Tetragonal Ti7Au from first principles

This crystal was derived from Nb7Au (P4/mmm; itself a constructed crystal) by replacing Nb by Ti.

Method
The geometry is from r2SCAN (our DFT code, 500 eV cutoff) under symmetry constraints. Single-point runs followed with the hybrid HSE06 (our DFT code). Values from PBEsol (our DFT code) and the machine-learned potential PET-OMAD-S follow a separate relaxation.

Computing times, on virtual CPUs of a shared AMD EPYC server
Method | k-points | One run
r2SCAN (our DFT code) | 6×6×11 | 58 s on 1 CPU
r2SCAN (VASP) | 6×6×11 | not given
PBEsol (our DFT code) | 6×6×11 | 34 s on 1 CPU
LAK (VASP) | 6×6×11 | not given
mBEEF (VASP) | 6×6×11 | not given
HSE06 (our DFT code) | 5×5×9 | 50 s on 4 CPUs
HSE12s (our DFT code) | 5×5×9 | 51 s on 4 CPUs
PET-OMAD-S | n/a | under 1 s on 1 CPU
PBEsol+DMFT (w2dynamics) | 8×6×6 | not given
One run is the wall time to compute the 8-atom cell from scratch, at fixed geometry with those k-points, plus any analysis of its bands, orbitals and charges, which differs between methods. DMFT's k-points and times are for primitive cells, which can have fewer atoms, and one run covers its bands and all the iterations of its loop.

The cell's proportions changed by 32% as it relaxed. HSE06 tends to make a metal's bands too wide and its moments too large, so a GGA is often nearer to measurement. The density of states is a broadened average over interpolated bands, and can be 20% or more from the value at the Fermi level itself.

Structure
The crystal is tetragonal (P4/mmm). Its primitive cell in POSCAR format:
Ti7Au
1.0
5.8087 0 0
0 5.8087 0
0 0 4.06
Ti Au
7 1
Direct
0 0 0
0 0.5 0
0.5 0 0
0.2427 0.2427 0.5
0.7573 0.7573 0.5
0.7573 0.2427 0.5
0.2427 0.7573 0.5
0.5 0.5 0

Stability
At 0 K, PBEsol finds it unstable, with imaginary vibration at the zone centre (down to 66i cm⁻¹).

Properties
Property | r2SCAN | HSE06 | PBEsol | PET-OMAD-S
Formation energy (eV/atom) | −0.088 | n/a | −0.097 | −0.118
Volume per atom (Å³) | 17.12 | n/a | 16.54 | 16.40
Bulk modulus (GPa) | n/a | n/a | 126 | 112
Density of states at E_F (states/eV per atom) | 1.46 | 0.83 | 1.72 | n/a
Shear modulus (GPa) | n/a | n/a | 25 | 18
Debye temperature from elasticity (K) | n/a | n/a | 254 | 218
Highest phonon at Γ (cm⁻¹) | n/a | n/a | 244 | 250

It has no band gap in r2SCAN, and the states at the Fermi level are mainly Ti d. It has none in HSE06 or HSE12s either. The tight-binding model GFN1-xTB disagrees on the shear modulus, giving 61 GPa. Dynamical mean-field theory (PBEsol+DMFT in w2dynamics; U = 3.7 eV and J = 0.57 eV on Ti d) describes the paramagnet at 600 K. Such results depend on U and J. The paramagnet is a Fermi liquid. It has a mass enhancement of 1.3 and no large unscreened d moment.